Relaxed point defects in CdSnN2 (Pna21)

Each is one defect in a periodic cell, named by the atoms that it adds and removes. Nearby atoms may have rearranged, and its site needn't be the most stable one. Unless it was free, the lattice is the bulk crystal's, which may come from another functional.

Cd in place of one Sn atom (Cd17N32Sn15, charge -2), relaxed in r2SCAN:
64
Lattice="-6.0652 -7.1772 5.7361 6.0652 -7.1772 5.7361 -6.0652 7.1772 5.7361" pbc="T T T"
Cd -0.507 -0.881 2.872
N -0.36 -4.375 4.934
N -3.418 0.776 4.937
N -3.469 -2.596 5.09
N -0.556 -0.991 5.148
Cd -5.568 -6.26 5.728
Cd 0.502 -6.295 5.732
Cd -2.531 -4.467 5.735
Cd 3.555 -4.463 5.729
Sn 0.468 -2.676 5.743
Sn -2.548 -0.927 5.727
Cd -5.569 0.865 5.732
Cd -2.555 2.696 5.729
Sn -5.6 4.497 5.747
Cd -5.587 -2.67 5.755
N -2.668 -7.958 7.801
N 3.431 -7.951 7.796
N 0.387 -2.81 7.805
N -2.615 -0.768 7.798
N -5.674 4.375 7.806
N -5.482 -6.158 8.015
N 0.606 -6.164 8.002
N -2.42 -4.621 8.019
N 3.624 -4.604 8.022
N -5.652 -2.781 7.982
N -5.468 1.026 8.015
N -2.46 2.577 7.987
Cd -3.532 -9.879 8.617
Cd 2.508 -9.871 8.62
Cd -0.51 -8.091 8.615
Sn -3.514 -6.27 8.618
Sn 2.57 -6.276 8.617
Sn -6.527 -4.464 8.63
Sn -0.457 -4.503 8.616
Cd -3.533 -2.697 8.58
Cd -6.576 -0.892 8.583
Cd -0.493 -0.879 8.603
Sn -3.497 0.902 8.609
Sn -6.532 2.688 8.616
N -0.472 -11.664 10.64
N -3.479 -6.361 10.672
N -6.498 -4.382 10.705
N -0.38 -4.359 10.672
N -9.48 0.781 10.671
N -3.446 0.77 10.667
N -0.666 -8.056 10.817
N -3.633 -9.731 10.89
N -9.703 -2.562 10.867
N -3.62 -2.576 10.894
N -6.67 -1.011 10.897
N -0.598 -1.023 10.881
Sn -2.563 -8.041 11.462
Cd -5.578 -6.269 11.481
Cd -2.522 -4.482 11.457
Sn -5.604 -2.695 11.462
Sn -8.636 -0.9 11.484
Sn -2.568 -0.898 11.477
N -2.659 -7.95 13.534
N -5.683 -2.822 13.521
N -5.462 -6.162 13.736
N -2.427 -4.61 13.732
Cd -3.529 -9.871 14.316
Sn -3.502 -6.266 14.348
Sn -6.548 -4.502 14.367

Cd in place of one Sn atom (Cd17N32Sn15, charge -1, atomic moments summing to 0.8 μB), relaxed in r2SCAN:
64
Lattice="-6.0652 -7.1772 5.7361 6.0652 -7.1772 5.7361 -6.0652 7.1772 5.7361" pbc="T T T"
Cd -0.51 -0.883 2.866
N -0.384 -4.366 4.938
N -3.421 0.788 4.936
N -3.474 -2.57 5.081
N -0.555 -0.995 5.146
Cd -5.575 -6.275 5.737
Cd 0.494 -6.29 5.732
Cd -2.535 -4.468 5.738
Cd 3.555 -4.481 5.735
Sn 0.473 -2.68 5.748
Sn -2.54 -0.894 5.738
Cd -5.559 0.886 5.736
Cd -2.547 2.705 5.728
Sn -5.603 4.496 5.748
Cd -5.587 -2.697 5.755
N -2.658 -7.959 7.804
N 3.428 -7.95 7.797
N 0.389 -2.807 7.806
N -2.62 -0.766 7.803
N -5.676 4.376 7.808
N -5.477 -6.159 8.019
N 0.599 -6.161 8.005
N -2.429 -4.611 8.017
N 3.625 -4.603 8.019
N -5.66 -2.785 7.959
N -5.472 1.028 8.017
N -2.458 2.578 7.987
Cd -3.535 -9.88 8.608
Cd 2.505 -9.87 8.598
Cd -0.504 -8.092 8.597
Sn -3.508 -6.271 8.612
Sn 2.567 -6.273 8.613
Sn -6.529 -4.471 8.632
Sn -0.461 -4.497 8.615
Cd -3.536 -2.688 8.584
Cd -6.566 -0.887 8.591
Cd -0.494 -0.882 8.605
Sn -3.501 0.907 8.611
Sn -6.538 2.692 8.614
N -0.461 -11.659 10.634
N -3.445 -6.385 10.673
N -6.483 -4.388 10.704
N -0.39 -4.362 10.674
N -9.491 0.788 10.677
N -3.451 0.774 10.67
N -0.643 -8.061 10.817
N -3.624 -9.75 10.887
N -9.705 -2.561 10.871
N -3.625 -2.576 10.89
N -6.672 -1.008 10.895
N -0.603 -1.023 10.88
Sn -2.564 -8.069 11.48
Cd -5.563 -6.274 11.476
Cd -2.529 -4.477 11.46
Sn -5.606 -2.692 11.461
Sn -8.639 -0.899 11.484
Sn -2.573 -0.899 11.478
N -2.649 -7.955 13.543
N -5.682 -2.822 13.521
N -5.46 -6.167 13.734
N -2.436 -4.606 13.739
Cd -3.531 -9.875 14.326
Sn -6.548 -4.506 14.35
Sn -3.501 -6.27 14.351

Sn in place of one N atom (Cd16N31Sn17, charge +1), loosely relaxed in r2SCAN:
64
Lattice="-6.0652 -7.1772 5.7361 6.0652 -7.1772 5.7361 -6.0652 7.1772 5.7361" pbc="T T T"
Cd -0.915 -1.458 3.092
N -0.373 -4.349 4.935
N -3.402 0.806 4.936
N -3.606 -2.576 5.169
N -0.59 -0.998 5.217
Sn 0.533 -2.696 5.748
Cd -5.542 0.885 5.736
Cd 0.519 -6.265 5.764
Cd -2.494 -4.47 5.775
Cd 3.553 -4.453 5.787
Sn -5.578 -2.706 5.78
Sn -2.606 -0.873 5.78
Cd -2.601 2.746 5.761
Sn -5.607 4.515 5.755
Sn -5.713 -6.548 7.619
N 3.328 -7.951 7.791
N -5.667 -2.776 7.841
N 0.419 -2.795 7.782
N -2.707 -0.781 7.817
N -5.646 4.308 7.814
N -2.431 -7.977 7.86
N 0.627 -6.131 8.02
N -2.352 -4.575 8.047
N -5.433 0.983 8.005
N -8.447 2.63 8.001
N -2.474 2.595 8.018
N 3.478 -4.434 8.07
Cd -0.574 -0.944 8.43
Cd 2.471 -9.924 8.639
Cd -3.51 -9.805 8.596
Sn 2.579 -6.202 8.622
Sn -0.397 -4.46 8.639
Cd -3.533 -2.733 8.628
Cd -6.544 -0.871 8.626
Sn -6.485 2.61 8.626
Cd -0.362 -8.043 8.661
Sn -3.292 -6.291 8.707
Sn -6.691 -4.331 8.724
Sn -3.486 0.919 8.651
N -0.412 -11.518 10.64
N -9.418 0.818 10.63
N -0.332 -4.377 10.694
N -0.693 -1.152 10.694
N -3.406 0.815 10.705
N -3.351 -6.375 10.775
N -6.514 -4.313 10.782
N -3.589 -9.728 10.863
N -0.545 -8.207 10.917
N -3.639 -2.568 10.891
N -6.643 -0.971 10.88
N -9.702 -2.488 10.952
Sn -2.508 -8.095 11.51
Cd -5.53 -6.237 11.462
Cd -2.472 -4.419 11.461
Sn -5.594 -2.628 11.501
Sn -2.579 -0.899 11.459
Sn -8.59 -0.848 11.538
N -5.636 -2.783 13.546
N -2.596 -7.941 13.555
N -5.464 -6.138 13.842
Sn -3.42 -6.23 14.282
Sn -6.579 -4.415 14.296
Cd -3.602 -9.735 14.425
Cd -5.597 -6.403 16.421

Sn in place of one N atom (Cd16N31Sn17, charge +3), loosely relaxed in r2SCAN:
64
Lattice="-6.0652 -7.1772 5.7361 6.0652 -7.1772 5.7361 -6.0652 7.1772 5.7361" pbc="T T T"
Cd -0.702 -1.623 3.338
N -0.38 -4.356 4.965
N -3.412 0.802 4.988
N -3.597 -2.548 5.139
N -0.589 -1.021 5.385
Sn -5.58 -2.634 5.711
Cd -5.566 0.922 5.741
Cd -2.548 2.735 5.731
Cd 0.504 -6.285 5.76
Cd -2.498 -4.456 5.778
Cd 3.539 -4.445 5.767
Sn -2.605 -0.875 5.846
Sn -5.555 4.49 5.815
Sn 0.521 -2.743 5.872
Sn -6.326 -6.737 7.399
N -2.506 -8.044 7.81
N 3.717 -7.715 7.829
N -5.626 -2.789 7.773
N -5.606 4.227 7.848
N 0.284 -2.813 7.901
N -2.651 -0.807 7.903
N 0.611 -6.162 8.025
N -2.497 -4.715 8.039
N -5.416 0.944 8.005
N -8.423 2.638 7.971
N -2.44 2.569 7.975
N 3.388 -4.398 8.06
Cd -0.505 -0.837 8.486
Cd -3.496 -9.884 8.631
Cd 2.56 -9.891 8.615
Cd -0.431 -8.056 8.619
Sn -3.522 -6.451 8.604
Sn -6.78 -4.231 8.6
Cd -3.51 -2.777 8.608
Cd -6.545 -0.892 8.589
Sn -6.477 2.55 8.65
Sn 2.544 -6.17 8.687
Sn -0.517 -4.54 8.659
Sn -3.471 0.913 8.652
Cd 0.683 -13.277 10.645
N -0.455 -11.417 10.576
N -6.449 -4.341 10.631
N -9.305 0.8 10.582
N -3.433 -6.407 10.677
N -0.387 -4.313 10.699
N -3.405 0.823 10.712
N -6.617 -1.006 10.841
N -3.633 -9.749 10.893
N -0.576 -8.148 10.877
N -3.555 -2.558 10.896
N -9.687 -2.525 10.925
N -0.482 -0.829 11.259
Cd -2.51 -4.499 11.431
Sn -5.545 -2.651 11.428
Sn -2.547 -8.096 11.458
Cd -5.548 -6.252 11.464
Sn -8.564 -0.896 11.49
Sn -2.583 -0.869 11.472
N -2.601 -7.968 13.508
N -5.558 -2.746 13.483
N -5.427 -6.101 13.844
Sn -3.367 -6.239 14.234
Sn -6.556 -4.362 14.239
Cd -3.686 -9.703 14.42

Sn in place of one N atom (Cd16N31Sn17, charge +5), loosely relaxed in r2SCAN:
64
Lattice="-6.0652 -7.1772 5.7361 6.0652 -7.1772 5.7361 -6.0652 7.1772 5.7361" pbc="T T T"
N -2.363 2.624 2.286
Cd -0.436 -0.86 2.881
N -3.437 0.752 4.95
N -0.455 -4.332 4.96
N -0.606 -1.035 5.156
N -3.863 -2.591 5.491
Cd 0.549 -6.155 5.734
Cd 3.583 -4.453 5.739
Sn 0.488 -2.689 5.748
Sn -2.551 -0.92 5.697
Cd -5.549 0.961 5.719
Cd -2.597 2.714 5.668
Cd -5.579 -6.218 5.757
Cd -2.569 -4.495 5.758
Sn -5.636 4.496 5.771
Sn -5.082 -2.003 7.2
N -3.175 -0.97 7.737
N -2.726 -8.017 7.844
N 3.495 -7.898 7.847
N 0.376 -2.82 7.797
N -5.699 4.381 7.827
N -2.584 2.474 7.902
N -5.432 -6.085 8.039
N 0.695 -6.123 8.009
N -2.385 -4.66 8.028
N -5.584 0.996 8.029
Cd -0.573 -7.864 8.113
Cd 2.74 -9.897 8.167
Cd -3.562 -9.94 8.645
Sn 2.638 -6.235 8.648
Sn -0.405 -4.514 8.622
Sn -3.627 0.87 8.633
Sn -3.472 -6.3 8.668
Sn -6.502 -4.477 8.696
Cd -0.41 -0.976 8.655
Sn -6.572 2.723 8.65
Cd -6.831 -0.58 8.987
Cd -3.002 -2.853 9.076
Sn 0.433 -9.844 10.157
N -0.46 -11.628 10.471
N -3.337 -6.486 10.709
N -0.414 -4.356 10.673
N -9.53 0.786 10.697
N -3.432 0.819 10.669
N -6.441 -4.355 10.753
N -3.595 -9.762 10.91
N -9.753 -2.591 10.865
N -0.602 -0.988 10.872
N -3.578 -2.57 11.18
N -6.703 -0.975 11.162
N -0.39 -8.361 11.361
Cd -5.492 -6.344 11.383
Cd -2.461 -4.638 11.541
Sn -5.596 -2.666 11.543
Sn -8.773 -0.929 11.519
Sn -2.53 -0.789 11.525
Sn -2.501 -8.151 11.584
N -2.658 -7.971 13.626
N -5.509 -6.306 13.629
N -5.722 -2.882 13.731
N -2.471 -4.677 13.798
Sn -6.705 -4.769 14.174
Cd -3.562 -9.894 14.345
Sn -3.591 -6.299 14.384

Sn in place of one N atom (Cd16N31Sn17, charge -1), loosely relaxed in r2SCAN:
64
Lattice="-6.0652 -7.1772 5.7361 6.0652 -7.1772 5.7361 -6.0652 7.1772 5.7361" pbc="T T T"
Cd -0.879 -1.387 3.086
N -0.368 -4.37 4.95
N -3.403 0.78 4.944
N -3.629 -2.594 5.187
N -0.629 -1.058 5.298
Cd -5.541 0.892 5.743
Cd -2.594 2.733 5.746
Cd 0.526 -6.27 5.792
Cd -2.507 -4.494 5.767
Cd 3.555 -4.454 5.772
Sn -5.608 -2.71 5.762
Sn 0.518 -2.707 5.773
Sn -2.613 -0.903 5.813
Sn -5.61 4.538 5.784
N -2.407 -7.974 7.845
N 3.222 -8.011 7.772
Sn -5.659 -6.562 7.789
N 0.448 -2.768 7.814
N -5.699 -2.718 7.819
N -5.657 4.248 7.819
N -2.702 -0.78 7.852
N 0.645 -6.118 8.047
N -2.294 -4.546 8.034
N -5.448 0.969 8.015
N -2.497 2.593 8.005
N 3.484 -4.457 8.054
Cd -0.543 -0.892 8.473
Cd -3.539 -9.784 8.583
Cd -0.335 -8.056 8.644
Sn 2.611 -6.24 8.622
Cd -3.556 -2.746 8.599
Cd -6.576 -0.857 8.634
Sn -6.51 2.595 8.635
Cd 2.471 -9.948 8.657
Sn -3.258 -6.257 8.675
Sn -0.359 -4.436 8.657
Sn -6.659 -4.337 8.667
Sn -3.503 0.919 8.656
N -0.445 -11.483 10.572
N -9.392 0.807 10.569
N -0.319 -4.36 10.708
N -6.525 -4.292 10.744
N -0.667 -1.102 10.731
N -3.413 0.811 10.708
N -3.317 -6.358 10.757
Cd 0.508 -13.476 10.94
N -3.605 -9.728 10.856
N -0.547 -8.191 10.898
N -3.635 -2.568 10.857
N -6.634 -0.965 10.884
N -9.699 -2.49 10.963
Cd -5.548 -6.27 11.336
Sn -2.513 -8.091 11.487
Cd -2.47 -4.41 11.463
Sn -5.587 -2.635 11.489
Sn -2.573 -0.904 11.467
Sn -8.591 -0.837 11.524
N -2.615 -7.952 13.53
N -5.641 -2.802 13.526
N -5.476 -6.134 13.725
N -2.402 -4.57 13.73
Sn -3.467 -6.248 14.251
Sn -6.586 -4.443 14.257
Cd -3.572 -9.753 14.436

Sn in place of one N atom (Cd16N31Sn17, charge +2, atomic moments summing to 0.7 μB), loosely relaxed in r2SCAN:
64
Lattice="-6.0652 -7.1772 5.7361 6.0652 -7.1772 5.7361 -6.0652 7.1772 5.7361" pbc="T T T"
Cd -0.68 -1.573 3.276
N -0.385 -4.355 4.948
N -3.395 0.799 4.965
N -3.6 -2.551 5.148
N -0.583 -1.019 5.344
Cd 0.517 -6.275 5.749
Sn -5.58 -2.664 5.741
Cd -5.546 0.887 5.742
Cd -2.507 -4.465 5.777
Cd 3.563 -4.443 5.78
Sn 0.52 -2.738 5.842
Sn -2.595 -0.877 5.828
Cd -2.572 2.741 5.751
Sn -5.581 4.463 5.758
Sn -6.206 -6.59 7.467
N -2.508 -8.017 7.824
N 3.749 -7.705 7.797
N -5.639 -2.772 7.809
N -5.611 4.237 7.804
N 0.297 -2.841 7.863
N -2.67 -0.798 7.875
N 0.635 -6.179 8.013
N -2.489 -4.705 8.047
N -5.417 0.957 8.008
N -2.437 2.58 7.993
N 3.41 -4.37 8.074
Cd -0.541 -0.904 8.535
Cd -3.501 -9.87 8.616
Cd 2.572 -9.869 8.624
Cd -0.434 -8.05 8.642
Sn -3.52 -6.428 8.645
Sn -0.501 -4.56 8.64
Cd -3.517 -2.764 8.623
Cd -6.553 -0.876 8.606
Sn -6.483 2.57 8.634
Sn 2.578 -6.157 8.662
Sn -6.756 -4.237 8.688
Sn -3.468 0.919 8.652
N -0.431 -11.444 10.588
N -9.336 0.811 10.583
N -3.425 -6.401 10.716
N -0.373 -4.386 10.683
N -6.471 -4.306 10.73
N -3.398 0.826 10.71
N -3.625 -9.748 10.884
N -0.572 -8.174 10.896
N -9.692 -2.519 10.926
N -3.585 -2.547 10.912
N -6.634 -0.986 10.862
N -0.571 -1.028 10.899
Cd -2.507 -4.476 11.427
Sn -2.542 -8.098 11.476
Cd -5.558 -6.245 11.481
Sn -5.559 -2.619 11.479
Sn -8.587 -0.876 11.5
Sn -2.551 -0.871 11.452
N -2.605 -7.949 13.522
N -5.556 -2.736 13.529
N -2.368 -4.53 13.706
N -5.444 -6.117 13.844
Sn -3.392 -6.223 14.244
Sn -6.544 -4.372 14.259
Cd -3.688 -9.693 14.416
Cd -5.455 -6.229 16.412

Sn in place of one N atom (Cd16N31Sn17, charge +4, atomic moments summing to 0.7 μB), loosely relaxed in r2SCAN:
64
Lattice="-6.0652 -7.1772 5.7361 6.0652 -7.1772 5.7361 -6.0652 7.1772 5.7361" pbc="T T T"
N -2.355 2.595 2.294
Cd -0.452 -0.864 2.883
N -0.467 -4.331 4.971
N -3.442 0.749 4.953
N -0.604 -1.044 5.157
N -3.873 -2.57 5.52
Cd 0.544 -6.163 5.736
Sn -2.545 -0.91 5.714
Cd -5.548 0.967 5.729
Cd -2.579 2.711 5.657
Cd -5.582 -6.219 5.768
Cd -2.59 -4.482 5.764
Cd 3.6 -4.457 5.754
Sn 0.486 -2.693 5.759
Sn -5.635 4.498 5.771
Sn -5.098 -1.923 7.225
N -2.72 -8.021 7.84
N 3.475 -7.918 7.847
N 0.382 -2.826 7.808
N -3.075 -0.944 7.762
N -5.703 4.386 7.824
N -2.579 2.49 7.902
N -5.447 -6.139 8.042
N 0.689 -6.13 8.012
N -2.39 -4.673 8.033
N -5.563 1.04 8.039
Cd -0.572 -7.877 8.144
Cd 2.721 -9.911 8.183
Cd -3.565 -9.937 8.646
Sn 2.64 -6.24 8.648
Sn -0.409 -4.52 8.624
Sn -6.446 -4.429 8.646
Sn -3.607 0.88 8.637
Sn -3.494 -6.313 8.661
Cd -0.437 -0.978 8.653
Sn -6.571 2.736 8.658
Cd -6.814 -0.568 8.97
Cd -3.028 -2.855 9.052
Sn 0.427 -9.828 10.166
N -0.448 -11.631 10.456
N -3.348 -6.484 10.705
N -6.448 -4.371 10.746
N -0.418 -4.355 10.675
N -9.527 0.786 10.698
N -3.43 0.82 10.677
N -3.6 -9.769 10.911
N -9.752 -2.589 10.863
N -0.606 -0.99 10.876
N -6.699 -0.975 11.149
N -3.587 -2.575 11.161
N -0.411 -8.341 11.334
Cd -5.506 -6.339 11.374
Cd -2.473 -4.632 11.536
Sn -5.61 -2.687 11.532
Sn -8.763 -0.929 11.516
Sn -2.538 -0.801 11.525
Sn -2.509 -8.15 11.575
N -2.659 -7.977 13.622
N -5.507 -6.322 13.629
N -5.718 -2.897 13.708
N -2.468 -4.684 13.796
Sn -6.694 -4.767 14.157
Cd -3.541 -9.917 14.339
Sn -3.591 -6.309 14.384

Sn in place of one Cd atom (Cd15N32Sn17, charge +2), relaxed in r2SCAN:
64
Lattice="-6.0652 -7.1772 5.7361 6.0652 -7.1772 5.7361 -6.0652 7.1772 5.7361" pbc="T T T"
Cd -0.517 -0.904 2.886
N -0.4 -4.377 4.934
N -3.437 0.788 4.949
N -3.631 -2.58 5.139
N -0.598 -1.013 5.141
Sn -5.532 -6.28 5.719
Cd 0.509 -6.279 5.743
Cd -2.506 -4.454 5.731
Cd 3.5 -4.468 5.737
Sn 0.46 -2.69 5.744
Sn -2.572 -0.9 5.744
Cd -5.581 0.894 5.716
Cd -2.512 2.687 5.733
Sn -5.579 -2.685 5.769
Sn -5.568 4.491 5.759
N -2.646 -7.969 7.81
N 3.437 -7.943 7.815
N -5.457 -6.142 7.828
N -5.663 -2.807 7.815
N 0.391 -2.804 7.806
N -2.641 -0.784 7.808
N -5.679 4.382 7.807
N 0.59 -6.16 8.024
N -2.441 -4.604 8.001
N 3.629 -4.61 8.004
N -5.47 1.022 7.993
N -2.435 2.579 8.027
Cd -3.543 -9.88 8.612
Cd 2.533 -9.864 8.596
Cd -0.495 -8.071 8.596
Sn -3.476 -6.275 8.6
Sn 2.558 -6.268 8.628
Sn -6.548 -4.471 8.603
Sn -0.469 -4.485 8.611
Cd -3.525 -2.698 8.611
Cd -6.559 -0.877 8.591
Cd -0.518 -0.91 8.568
Sn -3.506 0.901 8.603
Sn -6.528 2.684 8.609
N -0.307 -11.683 10.718
N -3.448 -6.398 10.654
N -6.424 -4.381 10.654
N -0.42 -4.32 10.674
N -9.635 0.758 10.725
N -3.418 0.799 10.665
N -3.63 -9.754 10.887
N -0.61 -8.239 10.872
N -9.682 -2.578 10.869
N -3.597 -2.547 10.893
N -6.666 -1.005 10.875
N -0.51 -0.866 10.945
Sn -2.577 -8.081 11.483
Cd -5.571 -6.301 11.484
Cd -2.544 -4.482 11.482
Sn -5.583 -2.681 11.475
Sn -8.616 -0.938 11.502
Sn -2.575 -0.863 11.501
N -5.672 -2.821 13.544
N -2.639 -7.952 13.551
N -5.479 -6.184 13.777
N -2.444 -4.608 13.776
Cd -3.538 -9.877 14.323
Sn -3.507 -6.274 14.33
Sn -6.534 -4.508 14.324
